Relaxed structures from a DFT study of Cr on Te's site in free-standing monolayer 2H-MoTe2

They can include metastable forms and reference structures, such as a clean host or a free molecule. Learned potentials proposed many of the starting structures, and made any amorphous part.

A slab (CrMo36Te71, charge +2, net moment 4 μB), relaxed in r2SCAN+rVV10:
108
Lattice="21.2375 0 0 -10.6187 18.3922 0 0 0 20" pbc="T T F"
Te -0.005 2.04 8.03
Te 3.527 2.065 8.166
Te 7.074 2.053 8.246
Te 14.159 2.056 8.242
Te 17.702 2.063 8.157
Te -1.786 5.095 8.161
Te 1.782 5.087 8.166
Te 5.307 5.108 8.244
Te 15.922 5.108 8.246
Te -3.549 8.165 8.241
Te -0.004 8.167 8.23
Te 3.545 8.165 8.246
Te -1.776 11.236 8.247
Te 1.774 11.234 8.245
Te -7.092 14.302 8.241
Te -3.545 14.302 8.247
Te 3.543 14.303 8.245
Te 7.091 14.3 8.242
Te 10.615 14.3 8.246
Te -8.868 17.362 8.16
Te -5.317 17.371 8.23
Te -1.773 17.377 8.245
Te 1.77 17.374 8.245
Te 5.312 17.372 8.236
Te 8.867 17.365 8.157
Te 10.615 2.049 8.265
Te 8.847 5.114 8.263
Te 12.385 5.111 8.262
Te 7.082 8.171 8.263
Te 10.615 8.172 8.271
Te 14.152 8.174 8.263
Te -5.32 11.234 8.262
Te 5.313 11.234 8.265
Te 8.849 11.236 8.262
Te 12.385 11.234 8.263
Te -0.003 14.303 8.253
Mo -0.002 0.097 9.895
Mo -1.686 3.013 9.896
Mo 1.668 3.007 9.906
Mo 3.477 0.037 9.972
Mo 7.062 0.008 10.035
Mo 14.165 0.017 10.035
Mo 17.764 0.039 9.97
Mo 5.266 3.057 10.025
Mo 15.971 3.052 10.023
Mo -3.517 6.1 10.023
Mo 0.001 6.058 9.971
Mo 3.51 6.097 10.025
Mo -1.777 9.178 10.034
Mo 1.768 9.178 10.035
Mo 0.003 12.248 10.044
Mo -3.546 12.258 10.049
Mo 3.536 12.264 10.049
Mo -5.328 15.329 10.034
Mo -1.78 15.336 10.044
Mo 1.775 15.331 10.044
Mo 5.328 15.324 10.035
Mo -8.864 15.362 10.023
Mo 8.859 15.371 10.023
Mo 0 18.387 10.049
Mo 8.834 3.072 10.057
Mo 12.399 3.068 10.057
Mo 7.067 6.124 10.058
Mo 10.619 6.126 10.067
Mo 14.159 6.129 10.057
Mo 5.308 9.179 10.057
Mo 8.845 9.198 10.067
Mo 12.384 9.194 10.066
Mo 15.932 9.181 10.056
Mo 7.086 12.27 10.057
Mo 10.617 12.263 10.057
Mo 14.147 12.273 10.056
Te 3.406 2.042 11.777
Te 7.038 2.044 11.836
Te 10.616 2.041 11.846
Te 14.196 2.048 11.837
Te 17.829 2.042 11.778
Te -1.707 4.998 11.772
Te 1.701 4.994 11.777
Te 5.279 5.091 11.835
Te 15.951 5.092 11.83
Te -3.523 8.137 11.837
Te -0.004 8.109 11.797
Te 3.519 8.138 11.835
Te -5.313 11.237 11.847
Te -1.77 11.223 11.837
Te 1.768 11.221 11.84
Te 5.306 11.238 11.846
Te -7.103 14.338 11.837
Te -3.554 14.313 11.837
Te -0.003 14.303 11.834
Te 3.551 14.315 11.84
Te 7.102 14.336 11.837
Te 10.615 14.333 11.829
Te -5.368 17.4 11.797
Te -1.787 17.378 11.841
Te 1.784 17.376 11.84
Te 5.364 17.402 11.791
Te -8.913 17.48 11.773
Te 8.913 17.486 11.777
Te 8.838 5.106 11.861
Te 12.395 5.104 11.861
Te 7.071 8.167 11.861
Te 10.615 8.172 11.865
Te 14.163 8.169 11.86
Te 8.847 11.248 11.861
Te 12.387 11.247 11.86
Cr -0.032 2.022 11.97

A slab (CrMo36Te71, charge +2, net moment 2 μB), relaxed in r2SCAN+rVV10:
108
Lattice="21.2375 0 0 -10.6187 18.3922 0 0 0 20" pbc="T T F"
Te -1.782 5.163 8.114
Te -8.806 17.333 8.113
Te -0.016 2.033 8.154
Te 17.672 2.039 8.2
Te 3.517 2.058 8.215
Te 1.77 5.082 8.215
Te 8.828 17.349 8.196
Te 10.61 2.05 8.287
Te 7.067 2.054 8.269
Te 14.15 2.052 8.278
Te 5.295 5.101 8.286
Te 8.837 5.105 8.293
Te 12.374 5.11 8.285
Te 15.921 5.112 8.255
Te -3.553 8.18 8.261
Te 0.008 8.179 8.259
Te 3.542 8.159 8.27
Te 7.07 8.166 8.293
Te 10.607 8.168 8.284
Te 14.144 8.172 8.271
Te -5.31 11.239 8.268
Te -1.768 11.245 8.259
Te 1.776 11.242 8.278
Te 5.31 11.229 8.287
Te 8.842 11.227 8.285
Te 12.38 11.229 8.27
Te -7.08 14.291 8.26
Te -3.534 14.304 8.259
Te 0.008 14.31 8.277
Te 3.546 14.302 8.284
Te 7.082 14.294 8.278
Te 10.617 14.298 8.255
Te -5.3 17.376 8.259
Te -1.765 17.375 8.278
Te 1.77 17.378 8.284
Te 5.302 17.367 8.267
Mo -1.77 3.169 9.91
Mo -10.534 18.334 9.905
Mo 3.473 0.001 10.002
Mo 17.718 0.012 10.033
Mo 1.694 3.024 9.976
Mo 15.954 3.074 10.049
Mo -3.504 6.097 10.028
Mo -0.034 6.071 10.002
Mo -1.773 9.194 10.049
Mo -5.313 15.325 10.049
Mo 8.868 15.347 10.048
Mo -8.859 15.375 10.027
Mo 7.076 0.018 10.064
Mo 10.617 0.008 10.082
Mo 14.173 0.008 10.074
Mo 5.268 3.041 10.063
Mo 8.829 3.058 10.086
Mo 12.386 3.068 10.084
Mo 3.497 6.106 10.063
Mo 7.065 6.123 10.088
Mo 10.608 6.133 10.088
Mo 14.161 6.13 10.069
Mo 1.782 9.184 10.064
Mo 5.293 9.183 10.086
Mo 8.845 9.186 10.088
Mo 12.381 9.192 10.077
Mo 15.915 9.193 10.064
Mo -3.535 12.264 10.063
Mo -0.006 12.26 10.069
Mo 3.545 12.257 10.082
Mo 7.08 12.259 10.083
Mo 10.618 12.264 10.069
Mo 14.149 12.252 10.064
Mo -1.774 15.323 10.069
Mo 1.778 15.332 10.079
Mo 5.322 15.336 10.074
Cr -0.396 1.806 11.684
Te 3.418 2.021 11.815
Te 17.797 2.065 11.816
Te 1.688 5.015 11.816
Te -1.729 5.06 11.842
Te 15.954 5.114 11.845
Te -3.533 8.147 11.836
Te -0.004 8.128 11.819
Te -7.099 14.325 11.836
Te 10.636 14.325 11.844
Te -8.872 17.431 11.839
Te -5.351 17.39 11.819
Te 8.915 17.445 11.817
Te 7.04 2.041 11.876
Te 10.612 2.046 11.883
Te 14.187 2.057 11.864
Te 5.271 5.087 11.864
Te 8.835 5.102 11.886
Te 12.391 5.112 11.878
Te 3.517 8.141 11.875
Te 7.066 8.166 11.886
Te 10.616 8.173 11.887
Te 14.158 8.172 11.872
Te -5.309 11.24 11.86
Te -1.773 11.227 11.861
Te 1.764 11.228 11.866
Te 5.308 11.233 11.883
Te 8.853 11.241 11.878
Te 12.386 11.242 11.871
Te -3.552 14.309 11.862
Te -0.001 14.304 11.868
Te 3.551 14.308 11.875
Te 7.105 14.324 11.863
Te -1.782 17.371 11.866
Te 1.778 17.38 11.875
Te 5.337 17.387 11.858

A slab (CrMo36Te71, charge +1, net moment 5 μB), relaxed in r2SCAN+rVV10:
108
Lattice="21.2375 0 0 -10.6187 18.3922 0 0 0 20" pbc="T T F"
Te 0 2.043 8.041
Te 3.533 2.065 8.169
Te 7.076 2.056 8.25
Te 17.704 2.064 8.17
Te -1.785 5.094 8.168
Te 1.784 5.093 8.168
Te -3.549 8.165 8.25
Te 0 8.168 8.239
Te 3.548 8.166 8.249
Te 7.091 14.302 8.25
Te -8.868 17.365 8.168
Te -5.315 17.374 8.24
Te 5.315 17.374 8.24
Te 8.869 17.365 8.169
Te 10.619 2.052 8.27
Te 14.161 2.056 8.25
Te 5.312 5.11 8.253
Te 8.851 5.113 8.269
Te 12.387 5.113 8.269
Te 15.925 5.11 8.254
Te 7.084 8.174 8.268
Te 10.619 8.174 8.277
Te 14.154 8.174 8.269
Te -5.316 11.236 8.27
Te -1.775 11.236 8.25
Te 1.774 11.236 8.25
Te 5.316 11.236 8.268
Te 8.852 11.236 8.268
Te 12.386 11.236 8.269
Te -7.091 14.302 8.25
Te -3.546 14.304 8.251
Te 0 14.306 8.257
Te 3.545 14.304 8.25
Te 10.619 14.302 8.254
Te -1.771 17.377 8.251
Te 1.771 17.377 8.251
Mo 0.001 0.1 9.905
Mo -1.681 3.016 9.905
Mo 1.681 3.016 9.905
Mo 3.475 0.038 9.978
Mo 7.067 0.014 10.039
Mo 14.17 0.014 10.039
Mo 17.762 0.037 9.978
Mo 5.268 3.056 10.029
Mo 15.969 3.057 10.03
Mo -3.511 6.099 10.029
Mo 0 6.056 9.977
Mo 3.51 6.099 10.028
Mo -1.776 9.179 10.038
Mo 1.776 9.179 10.038
Mo 0 12.25 10.045
Mo -5.327 15.33 10.039
Mo -1.78 15.333 10.046
Mo 1.78 15.333 10.045
Mo 5.327 15.33 10.038
Mo -8.862 15.368 10.03
Mo 8.862 15.368 10.03
Mo 10.619 0 10.052
Mo 8.835 3.071 10.061
Mo 12.402 3.07 10.061
Mo 7.076 6.129 10.061
Mo 10.618 6.129 10.071
Mo 14.162 6.129 10.062
Mo 5.307 9.182 10.06
Mo 8.848 9.197 10.07
Mo 12.39 9.197 10.07
Mo 15.93 9.182 10.061
Mo -3.539 12.262 10.052
Mo 3.539 12.262 10.051
Mo 7.09 12.27 10.06
Mo 10.619 12.265 10.061
Mo 14.147 12.27 10.061
Te 3.41 2.045 11.781
Te 7.04 2.047 11.839
Te 10.618 2.043 11.848
Te 14.197 2.046 11.84
Te 17.827 2.044 11.781
Te -1.704 4.998 11.781
Te 1.705 4.998 11.78
Te 5.284 5.095 11.833
Te 15.953 5.095 11.834
Te -3.522 8.139 11.838
Te 0 8.111 11.797
Te 3.522 8.139 11.838
Te -5.309 11.24 11.847
Te -1.768 11.224 11.839
Te 1.768 11.224 11.839
Te 5.309 11.24 11.846
Te -7.101 14.337 11.839
Te -3.552 14.315 11.84
Te 0 14.305 11.833
Te 3.552 14.314 11.839
Te 7.101 14.336 11.838
Te 10.619 14.334 11.834
Te -5.364 17.403 11.798
Te -1.785 17.377 11.84
Te 1.784 17.377 11.84
Te 5.364 17.402 11.798
Te -8.912 17.483 11.782
Te 8.912 17.482 11.781
Te 8.841 5.106 11.863
Te 12.396 5.106 11.863
Te 7.072 8.17 11.862
Te 10.618 8.174 11.866
Te 14.165 8.17 11.863
Te 8.849 11.248 11.863
Te 12.388 11.247 11.863
Cr -0.005 2.033 11.959

A slab (CrMo36Te71, charge +1, net moment 3 μB), relaxed in r2SCAN+rVV10:
108
Lattice="21.2375 0 0 -10.6187 18.3922 0 0 0 20" pbc="T T F"
Te -0.012 2.035 8.148
Te -1.776 5.164 8.122
Te -8.799 17.336 8.118
Te 17.678 2.042 8.198
Te 3.52 2.064 8.219
Te 1.777 5.085 8.214
Te 8.83 17.353 8.189
Te 7.072 2.055 8.272
Te 10.611 2.051 8.289
Te 14.153 2.056 8.274
Te 5.299 5.103 8.288
Te 8.84 5.11 8.289
Te 12.378 5.111 8.282
Te 15.924 5.114 8.257
Te -3.547 8.182 8.258
Te 0.01 8.181 8.261
Te 3.545 8.162 8.271
Te 7.075 8.166 8.288
Te 10.609 8.168 8.284
Te 14.149 8.176 8.268
Te -5.308 11.24 8.27
Te -1.765 11.248 8.259
Te 1.78 11.242 8.273
Te 5.311 11.229 8.287
Te 8.845 11.23 8.279
Te 12.385 11.23 8.268
Te -7.075 14.294 8.257
Te -3.53 14.306 8.259
Te 0.009 14.31 8.278
Te 3.548 14.306 8.278
Te 7.086 14.295 8.274
Te 10.62 14.299 8.254
Te -5.297 17.376 8.26
Te -1.762 17.379 8.274
Te 1.774 17.379 8.28
Te 5.304 17.369 8.264
Mo -1.76 3.163 9.91
Mo -10.537 18.34 9.9
Mo 3.48 0.009 10.001
Mo 17.723 0.013 10.027
Mo 1.689 3.028 9.975
Mo 15.959 3.072 10.045
Mo -3.503 6.103 10.027
Mo -0.022 6.072 10.002
Mo -1.773 9.198 10.048
Mo -5.309 15.324 10.048
Mo -8.855 15.371 10.024
Mo 8.871 15.353 10.042
Mo 7.079 0.016 10.062
Mo 10.623 0.004 10.078
Mo 14.175 0.014 10.069
Mo 5.273 3.044 10.062
Mo 8.832 3.068 10.083
Mo 12.391 3.07 10.079
Mo 3.501 6.109 10.062
Mo 7.069 6.126 10.085
Mo 10.613 6.13 10.084
Mo 14.162 6.135 10.065
Mo 1.783 9.189 10.061
Mo 5.303 9.18 10.082
Mo 8.845 9.193 10.082
Mo 12.384 9.194 10.072
Mo 15.923 9.19 10.061
Mo -3.533 12.265 10.061
Mo 0.003 12.257 10.066
Mo 3.545 12.264 10.076
Mo 7.085 12.26 10.077
Mo 10.623 12.263 10.063
Mo 14.151 12.26 10.061
Mo -1.773 15.332 10.066
Mo 1.782 15.334 10.074
Mo 5.327 15.336 10.067
Cr -0.383 1.803 11.683
Te 3.42 2.027 11.811
Te 17.803 2.066 11.811
Te 1.695 5.019 11.817
Te -1.725 5.063 11.834
Te 15.954 5.115 11.839
Te -3.529 8.15 11.835
Te -0.002 8.132 11.814
Te -7.096 14.327 11.834
Te 10.636 14.325 11.836
Te -8.869 17.432 11.829
Te -5.347 17.39 11.815
Te 5.34 17.388 11.848
Te 8.918 17.45 11.812
Te 7.046 2.042 11.87
Te 10.615 2.047 11.873
Te 14.19 2.06 11.858
Te 5.276 5.09 11.86
Te 8.84 5.107 11.882
Te 12.395 5.113 11.873
Te 3.522 8.147 11.869
Te 7.072 8.169 11.881
Te 10.618 8.175 11.877
Te 14.161 8.175 11.866
Te -5.308 11.241 11.853
Te -1.769 11.232 11.856
Te 1.77 11.231 11.863
Te 5.31 11.235 11.872
Te 8.856 11.244 11.871
Te 12.39 11.243 11.864
Te -3.547 14.31 11.857
Te 0.002 14.306 11.859
Te 3.555 14.312 11.868
Te 7.109 14.325 11.854
Te -1.778 17.375 11.864
Te 1.783 17.38 11.868

A slab (CrMo36Te71, charge +1, net moment 1 μB), relaxed in r2SCAN+rVV10:
108
Lattice="21.2375 0 0 -10.6187 18.3922 0 0 0 20" pbc="T T F"
Te 3.582 2.023 8.144
Te 17.655 2.023 8.143
Te -1.772 5.158 8.143
Te 1.773 5.157 8.144
Te -8.807 17.344 8.142
Te 8.808 17.344 8.141
Te 0 2.043 8.19
Te 7.09 2.05 8.249
Te 14.148 2.05 8.249
Te 5.311 5.11 8.237
Te 15.927 5.11 8.237
Te -3.549 8.181 8.248
Te 0 8.198 8.235
Te 3.55 8.181 8.248
Te -7.078 14.293 8.248
Te 7.079 14.293 8.248
Te 10.619 14.304 8.238
Te -5.289 17.359 8.235
Te 5.29 17.36 8.236
Te 10.619 2.046 8.257
Te 8.853 5.113 8.258
Te 12.385 5.113 8.258
Te 7.084 8.176 8.258
Te 10.619 8.175 8.259
Te 14.154 8.177 8.258
Te -5.311 11.239 8.256
Te -1.772 11.246 8.253
Te 1.773 11.246 8.254
Te 5.312 11.239 8.256
Te 8.85 11.235 8.258
Te 12.388 11.235 8.258
Te -3.536 14.301 8.254
Te 0.001 14.306 8.258
Te 3.537 14.301 8.254
Te -1.763 17.371 8.254
Te 1.764 17.371 8.254
Mo 1.842 3.108 9.911
Mo 19.394 3.109 9.909
Mo 10.619 18.304 9.907
Mo 3.526 0.009 9.993
Mo 7.076 0.005 10.04
Mo 14.161 0.005 10.04
Mo 17.714 0.01 9.992
Mo 5.276 3.058 10.018
Mo 15.962 3.057 10.018
Mo -3.516 6.107 10.017
Mo 0 6.116 9.992
Mo 3.517 6.106 10.017
Mo 7.072 6.127 10.048
Mo 14.166 6.127 10.047
Mo -1.771 9.192 10.04
Mo 1.772 9.192 10.04
Mo 10.619 12.27 10.047
Mo -5.314 15.328 10.04
Mo 5.315 15.327 10.04
Mo -8.857 15.36 10.017
Mo 8.858 15.36 10.017
Mo 10.619 0.005 10.054
Mo 8.85 3.069 10.053
Mo 12.389 3.069 10.053
Mo 10.619 6.136 10.058
Mo 5.312 9.195 10.052
Mo 8.854 9.194 10.058
Mo 12.385 9.194 10.057
Mo 15.926 9.196 10.052
Mo -3.543 12.26 10.053
Mo 0 12.26 10.052
Mo 3.544 12.26 10.053
Mo 7.082 12.26 10.052
Mo 14.156 12.26 10.052
Mo -1.771 15.329 10.052
Mo 1.772 15.329 10.052
Cr -0.002 2.039 11.357
Te 3.466 2.036 11.803
Te 17.773 2.036 11.803
Te 7.052 2.052 11.829
Te 14.187 2.052 11.83
Te -1.725 5.051 11.802
Te 1.726 5.05 11.802
Te 5.287 5.096 11.823
Te 8.843 5.11 11.849
Te 12.395 5.11 11.849
Te 15.952 5.096 11.822
Te -3.532 8.147 11.829
Te 3.533 8.147 11.829
Te 0 8.152 11.816
Te 7.077 8.169 11.849
Te 14.161 8.169 11.849
Te -1.771 11.232 11.845
Te 1.771 11.232 11.844
Te 8.853 11.245 11.849
Te 12.385 11.245 11.849
Te -7.099 14.325 11.829
Te -3.547 14.309 11.845
Te 0 14.306 11.847
Te 3.548 14.309 11.845
Te 7.1 14.325 11.829
Te 10.619 14.332 11.821
Te -8.878 17.439 11.802
Te -5.33 17.383 11.815
Te -1.776 17.376 11.845
Te 1.777 17.376 11.845
Te 5.331 17.383 11.815
Te 8.879 17.439 11.802
Te 10.619 2.047 11.851
Te 10.619 8.175 11.859
Te -5.311 11.239 11.851
Te 5.312 11.239 11.851

A slab (CrMo36Te71, net moment 4 μB), relaxed in r2SCAN+rVV10:
108
Lattice="21.2375 0 0 -10.6187 18.3922 0 0 0 20" pbc="T T F"
Te -0.015 2.031 8.112
Te 3.52 2.06 8.214
Te 17.689 2.052 8.196
Te -1.781 5.146 8.156
Te 1.774 5.09 8.207
Te -8.816 17.339 8.15
Te 8.838 17.351 8.182
Te 7.072 2.052 8.279
Te 10.616 2.05 8.301
Te 14.158 2.052 8.279
Te 5.301 5.105 8.286
Te 8.843 5.11 8.299
Te 12.384 5.11 8.296
Te 15.926 5.111 8.276
Te -3.547 8.183 8.265
Te 0.004 8.186 8.26
Te 3.543 8.165 8.278
Te 7.077 8.169 8.298
Te 10.614 8.171 8.304
Te 14.153 8.175 8.286
Te -5.31 11.239 8.286
Te -1.768 11.247 8.27
Te 1.776 11.243 8.279
Te 5.312 11.234 8.299
Te 8.847 11.234 8.292
Te 12.387 11.234 8.285
Te -7.074 14.293 8.263
Te -3.533 14.304 8.271
Te 0.006 14.309 8.287
Te 3.543 14.304 8.282
Te 7.083 14.298 8.277
Te 10.619 14.301 8.271
Te -5.298 17.37 8.26
Te -1.764 17.376 8.28
Te 1.77 17.376 8.284
Te 5.307 17.371 8.268
Mo -1.721 3.109 9.912
Mo -10.573 18.39 9.899
Mo 3.495 0.009 10.001
Mo 17.734 0.019 10.013
Mo 1.669 3.024 9.955
Mo -3.504 6.12 10.039
Mo -0.014 6.086 10
Mo -8.841 15.36 10.034
Mo 8.856 15.358 10.045
Mo 7.076 0.009 10.066
Mo 14.166 0.01 10.07
Mo 5.27 3.05 10.059
Mo 8.831 3.067 10.09
Mo 12.399 3.068 10.089
Mo 15.959 3.058 10.05
Mo 3.503 6.105 10.059
Mo 7.068 6.126 10.091
Mo 10.616 6.126 10.096
Mo 14.161 6.134 10.081
Mo -1.775 9.197 10.056
Mo 1.775 9.191 10.065
Mo 5.302 9.181 10.088
Mo 8.843 9.196 10.095
Mo 12.391 9.197 10.089
Mo 15.929 9.189 10.076
Mo -3.534 12.265 10.072
Mo 0.001 12.256 10.073
Mo 3.537 12.264 10.082
Mo 7.086 12.267 10.086
Mo 10.621 12.261 10.077
Mo 14.153 12.266 10.075
Mo -5.312 15.323 10.056
Mo -1.775 15.332 10.073
Mo 1.78 15.333 10.079
Mo 5.32 15.329 10.068
Mo 0.001 18.39 10.084
Cr -0.211 1.88 11.807
Te 3.406 2.031 11.8
Te 17.832 2.059 11.796
Te -1.715 5.042 11.814
Te 1.689 5.01 11.807
Te 15.962 5.103 11.843
Te -0.003 8.13 11.821
Te 10.629 14.336 11.838
Te -8.885 17.448 11.808
Te -5.35 17.39 11.822
Te 5.353 17.396 11.835
Te 8.923 17.471 11.799
Te 7.038 2.041 11.868
Te 10.617 2.044 11.876
Te 14.198 2.05 11.865
Te 5.272 5.089 11.861
Te 8.837 5.104 11.888
Te 12.399 5.108 11.884
Te 3.517 8.142 11.867
Te -3.524 8.15 11.852
Te 7.069 8.168 11.888
Te 10.619 8.175 11.885
Te 14.167 8.173 11.88
Te -5.306 11.242 11.864
Te -1.768 11.23 11.863
Te 1.767 11.229 11.869
Te 5.308 11.239 11.874
Te 8.853 11.249 11.883
Te 12.39 11.249 11.878
Te -7.094 14.331 11.85
Te -3.548 14.312 11.863
Te 0.001 14.306 11.863
Te 3.552 14.314 11.872
Te 7.104 14.336 11.861
Te -1.781 17.374 11.87
Te 1.784 17.377 11.873

A slab (CrMo36Te71, net moment 2 μB), relaxed in r2SCAN+rVV10:
108
Lattice="21.2375 0 0 -10.6187 18.3922 0 0 0 20" pbc="T T F"
Te -1.778 5.16 8.134
Te -8.81 17.338 8.135
Te 0.003 2.046 8.175
Te 3.571 2.03 8.171
Te 17.662 2.027 8.171
Te 1.774 5.144 8.169
Te 0.002 8.195 8.246
Te 8.816 17.348 8.17
Te -5.29 17.362 8.247
Te 7.089 2.045 8.255
Te 10.616 2.045 8.278
Te 14.149 2.048 8.262
Te 5.3 5.104 8.27
Te 8.844 5.107 8.276
Te 12.381 5.108 8.274
Te 15.925 5.109 8.251
Te -3.548 8.182 8.254
Te 3.545 8.183 8.254
Te 7.076 8.171 8.276
Te 10.612 8.17 8.28
Te 14.151 8.174 8.268
Te -5.31 11.239 8.269
Te -1.769 11.25 8.257
Te 1.775 11.249 8.264
Te 5.31 11.237 8.278
Te 8.845 11.234 8.273
Te 12.384 11.233 8.268
Te -7.077 14.295 8.255
Te -3.531 14.301 8.257
Te 0.005 14.308 8.272
Te 3.54 14.304 8.268
Te 7.078 14.295 8.263
Te 10.617 14.302 8.25
Te -1.76 17.37 8.265
Te 1.769 17.372 8.269
Te 5.292 17.36 8.25
Mo -1.806 3.127 9.907
Mo 1.793 3.081 9.918
Mo 10.652 18.329 9.908
Mo 7.085 0.006 10.05
Mo 17.708 0.005 10.008
Mo 5.289 3.032 10.033
Mo 15.954 3.057 10.031
Mo -3.514 6.11 10.021
Mo -0.018 6.109 9.994
Mo 3.5 6.13 10.032
Mo -1.774 9.203 10.044
Mo 1.778 9.199 10.049
Mo -5.306 15.32 10.044
Mo -8.855 15.359 10.022
Mo 8.856 15.354 10.031
Mo -7.107 18.387 9.995
Mo 10.622 -0.002 10.068
Mo 14.165 0.005 10.056
Mo 8.84 3.064 10.069
Mo 12.392 3.066 10.068
Mo 7.073 6.127 10.066
Mo 10.615 6.126 10.074
Mo 14.161 6.128 10.059
Mo 5.303 9.189 10.069
Mo 8.843 9.195 10.073
Mo 12.385 9.194 10.069
Mo 15.925 9.191 10.059
Mo -3.535 12.264 10.059
Mo 0 12.26 10.061
Mo 3.54 12.266 10.067
Mo 7.082 12.264 10.068
Mo 10.617 12.265 10.059
Mo 14.152 12.262 10.059
Mo -1.772 15.328 10.061
Mo 1.777 15.331 10.066
Mo 5.316 15.33 10.056
Cr -0.084 1.994 11.49
Te 3.444 2.028 11.796
Te 17.791 2.048 11.799
Te 14.189 2.052 11.846
Te 1.708 5.037 11.796
Te -1.726 5.051 11.81
Te 5.27 5.087 11.823
Te 15.955 5.101 11.828
Te -3.528 8.148 11.832
Te -0.003 8.146 11.812
Te 3.522 8.151 11.85
Te -7.097 14.328 11.832
Te 7.102 14.328 11.845
Te 10.625 14.332 11.828
Te -8.878 17.437 11.811
Te -5.336 17.382 11.813
Te 5.334 17.384 11.833
Te 8.898 17.448 11.801
Te 7.049 2.041 11.851
Te 10.617 2.043 11.861
Te 8.837 5.104 11.866
Te 12.395 5.108 11.863
Te 7.069 8.166 11.866
Te 10.616 8.172 11.866
Te 14.162 8.169 11.858
Te -5.309 11.24 11.85
Te -1.77 11.233 11.852
Te 1.768 11.233 11.855
Te 5.308 11.238 11.861
Te 8.851 11.246 11.863
Te 12.386 11.245 11.858
Te -3.546 14.308 11.853
Te 0.001 14.306 11.853
Te 3.549 14.311 11.859
Te -1.777 17.373 11.855
Te 1.78 17.376 11.859

A slab (CrMo36Te71, net moment 6 μB), relaxed in r2SCAN+rVV10:
108
Lattice="21.2375 0 0 -10.6187 18.3922 0 0 0 20" pbc="T T F"
Te -0.019 2.043 8.058
Te -1.788 5.137 8.133
Te -8.843 17.349 8.14
Te 3.536 2.052 8.164
Te 7.074 2.051 8.248
Te 14.152 2.051 8.242
Te 17.682 2.051 8.154
Te 1.775 5.095 8.175
Te 15.922 5.115 8.241
Te -3.549 8.181 8.239
Te 0.002 8.182 8.231
Te -1.771 11.243 8.247
Te -7.081 14.298 8.241
Te -3.537 14.302 8.246
Te 7.087 14.301 8.248
Te 10.62 14.301 8.247
Te -5.303 17.367 8.231
Te -1.766 17.372 8.247
Te 1.768 17.373 8.25
Te 5.306 17.367 8.227
Te 8.862 17.363 8.172
Te 10.615 2.049 8.267
Te 5.306 5.107 8.253
Te 8.845 5.112 8.268
Te 12.383 5.112 8.265
Te 3.544 8.165 8.252
Te 7.079 8.171 8.271
Te 10.615 8.174 8.277
Te 14.152 8.178 8.261
Te -5.314 11.24 8.263
Te 1.775 11.241 8.25
Te 5.314 11.235 8.271
Te 8.849 11.236 8.27
Te 12.386 11.236 8.263
Te 0.003 14.306 8.256
Te 3.543 14.302 8.252
Mo 0.057 0.058 9.883
Mo 1.692 2.999 9.903
Mo -1.73 3.088 9.864
Mo 3.492 0.021 9.971
Mo 7.075 0.005 10.033
Mo 14.167 0.007 10.033
Mo 17.731 0.02 9.974
Mo 5.267 3.051 10.024
Mo 15.954 3.06 10.012
Mo -3.511 6.116 10.009
Mo -0.008 6.084 9.973
Mo 3.511 6.1 10.028
Mo -1.775 9.19 10.031
Mo 1.771 9.189 10.037
Mo -3.537 12.264 10.047
Mo 0.001 12.255 10.045
Mo -5.317 15.325 10.031
Mo -1.775 15.331 10.044
Mo 1.777 15.331 10.046
Mo 5.32 15.332 10.036
Mo -8.848 15.365 10.014
Mo 8.862 15.355 10.021
Mo -0.001 18.39 10.05
Mo 8.834 3.068 10.057
Mo 12.397 3.067 10.054
Mo 7.07 6.124 10.061
Mo 10.615 6.127 10.067
Mo 14.16 6.133 10.051
Mo 5.303 9.182 10.061
Mo 8.844 9.196 10.07
Mo 12.39 9.199 10.065
Mo 15.929 9.189 10.052
Mo 3.537 12.262 10.053
Mo 7.086 12.271 10.06
Mo 10.623 12.265 10.056
Mo 14.151 12.269 10.053
Te 3.411 2.026 11.78
Te 7.038 2.041 11.832
Te 10.618 2.042 11.843
Te 14.198 2.046 11.828
Te 17.824 2.057 11.751
Te -1.715 5.019 11.779
Te 1.693 4.994 11.768
Te 5.276 5.086 11.83
Te 15.959 5.096 11.813
Te -3.524 8.143 11.826
Te -0.003 8.125 11.795
Te 3.516 8.139 11.835
Te -5.308 11.242 11.841
Te -1.769 11.227 11.836
Te 1.767 11.228 11.84
Te 5.308 11.24 11.847
Te -7.097 14.337 11.828
Te -3.549 14.313 11.836
Te 0 14.306 11.834
Te 3.552 14.315 11.839
Te 7.101 14.341 11.834
Te 10.627 14.34 11.822
Te -5.353 17.394 11.791
Te -1.781 17.374 11.838
Te 1.784 17.378 11.837
Te 5.355 17.398 11.801
Te -8.891 17.471 11.789
Te 8.927 17.485 11.751
Cr 0.063 2.052 11.942
Te 8.838 5.103 11.859
Te 12.398 5.105 11.853
Te 7.069 8.166 11.86
Te 10.619 8.174 11.861
Te 14.167 8.17 11.854
Te 12.39 11.249 11.856
Te 8.851 11.251 11.857
